Relaxed structures: Mo(110) on Ta-ended Ta2N(10−11) (ε-Fe2N structure)

The metal film is strained to fit the substrate, and the learned potential PET-MAD placed it. DFT then relaxed the substrate's upper half and the film's two nearest planes, with the rest of the film rigid.

The substrate's slab alone (18 N and 36 Ta atoms), relaxed in r2SCAN+rVV10:
54
Lattice="1.9307 -4.9132 0 12.5026 4.9132 0 0 0 28.6027" pbc="T T F"
N 4.612 -3.585 5.5
N 9.898 1.328 5.5
Ta 4.726 1.009 5.64
Ta 11.942 1.009 5.64
Ta 2.559 -3.684 5.957
N 6.355 -0.297 6.042
N 13.572 -0.297 6.042
Ta 7.845 1.229 5.957
Ta 4.801 -1.769 6.505
Ta 10.087 3.144 6.505
N 2.665 -1.759 6.614
N 9.882 -1.759 6.614
Ta 7.747 -1.654 6.89
Ta 13.033 3.26 6.89
Ta 2.764 0.173 7.452
Ta 9.98 0.173 7.452
Ta 5.882 0.456 8.083
Ta 13.099 0.456 8.083
Ta 2.876 -2.638 8.646
Ta 8.162 2.275 8.646
N 7.955 -2.501 8.883
N 13.241 2.412 8.883
Ta 5.829 -2.422 9.107
Ta 11.115 2.491 9.107
N 2.437 0.958 9.438
N 9.654 0.958 9.438
Ta 0.966 -0.565 9.728
Ta 8.183 -0.565 9.728
N 6.045 -0.46 9.996
N 11.331 4.453 9.996
Ta 3.895 -0.359 10.254
Ta 11.108 -0.359 10.257
Ta 6.253 1.515 10.872
Ta 13.459 1.522 10.896
Ta 3.923 -3.166 11.35
Ta 9.196 1.738 11.354
Ta 6.259 -1.326 11.914
Ta 11.529 3.588 11.923
N 4.108 -1.211 12.217
N 11.318 -1.213 12.203
Ta 1.968 -1.089 12.599
Ta 9.173 -1.1 12.559
N 5.803 2.245 12.814
N 12.998 2.266 12.921
Ta 4.293 0.79 13.027
Ta 11.522 0.766 13.078
N 9.402 0.819 13.414
N 2.215 0.867 13.419
Ta 2.096 -3.911 13.534
Ta 7.315 0.898 13.566
Ta 9.614 2.755 14.033
Ta 4.46 -2.111 14.061
Ta 12.191 3.383 14.527
Ta 7.122 -1.786 14.573

The substrate's slab alone (18 N and 36 Ta atoms), relaxed in r2SCAN+rVV10:
54
Lattice="1.9307 -4.9132 0 12.5026 4.9132 0 0 0 28.6027" pbc="T T F"
N 4.612 -3.585 5.5
N 9.898 1.328 5.5
Ta 4.726 1.009 5.64
Ta 11.942 1.009 5.64
Ta 2.559 -3.684 5.957
N 6.355 -0.297 6.042
N 13.572 -0.297 6.042
Ta 7.845 1.229 5.957
Ta 4.801 -1.769 6.505
Ta 10.087 3.144 6.505
N 2.665 -1.759 6.614
N 9.882 -1.759 6.614
Ta 7.747 -1.654 6.89
Ta 13.033 3.26 6.89
Ta 2.764 0.173 7.452
Ta 9.98 0.173 7.452
Ta 5.882 0.456 8.083
Ta 13.099 0.456 8.083
Ta 2.876 -2.638 8.646
Ta 8.162 2.275 8.646
N 7.955 -2.501 8.883
N 13.241 2.412 8.883
Ta 5.829 -2.422 9.107
Ta 11.115 2.491 9.107
N 2.437 0.958 9.438
N 9.654 0.958 9.438
Ta 0.966 -0.565 9.728
Ta 8.183 -0.565 9.728
N 6.045 -0.46 9.996
N 11.331 4.453 9.996
Ta 3.891 -0.362 10.254
Ta 11.107 -0.362 10.254
Ta 6.244 1.519 10.885
Ta 13.461 1.519 10.885
Ta 3.922 -3.175 11.349
Ta 9.208 1.739 11.349
Ta 6.254 -1.323 11.917
Ta 11.54 3.59 11.917
N 4.108 -1.213 12.209
N 11.325 -1.213 12.209
Ta 1.967 -1.099 12.579
Ta 9.183 -1.099 12.579
N 5.798 2.256 12.879
N 13.014 2.256 12.879
Ta 4.307 0.779 13.057
Ta 11.524 0.779 13.057
N 2.212 0.842 13.412
N 9.429 0.842 13.412
Ta 2.079 -3.953 13.543
Ta 7.365 0.961 13.543
Ta 4.386 -2.135 14.043
Ta 9.672 2.778 14.043
Ta 6.996 -1.625 14.544
Ta 12.282 3.289 14.544

The strained film alone (40 Mo atoms), relaxed in r2SCAN+rVV10:
40
Lattice="1.9307 -4.9132 0 12.5026 4.9132 0 0 0 28.6027" pbc="T T F"
Mo 4.028 -4.014 16.897
Mo 6.142 -2.049 16.897
Mo 3.063 -1.558 16.897
Mo 11.336 -0.575 16.897
Mo 8.257 -0.084 16.897
Mo 5.177 0.408 16.897
Mo 13.451 1.39 16.897
Mo 10.371 1.882 16.897
Mo 7.291 2.373 16.897
Mo 12.486 3.847 16.897
Mo 2.488 -3.769 19.002
Mo 7.682 -2.295 19.002
Mo 4.602 -1.803 19.002
Mo 1.523 -1.312 19.002
Mo 9.797 -0.33 19.002
Mo 6.717 0.162 19.002
Mo 3.637 0.653 19.002
Mo 11.911 1.636 19.002
Mo 8.831 2.127 19.002
Mo 10.946 4.092 19.002
Mo 4.028 -4.015 21.214
Mo 6.143 -2.05 21.214
Mo 3.063 -1.558 21.214
Mo 11.337 -0.576 21.214
Mo 8.257 -0.084 21.214
Mo 5.177 0.407 21.214
Mo 13.451 1.39 21.214
Mo 10.371 1.881 21.214
Mo 7.292 2.372 21.214
Mo 12.486 3.846 21.214
Mo 2.489 -3.769 23.436
Mo 7.683 -2.295 23.436
Mo 4.603 -1.804 23.436
Mo 1.523 -1.313 23.436
Mo 9.797 -0.33 23.436
Mo 6.717 0.161 23.436
Mo 3.637 0.653 23.436
Mo 11.911 1.635 23.436
Mo 8.832 2.127 23.436
Mo 10.946 4.092 23.436
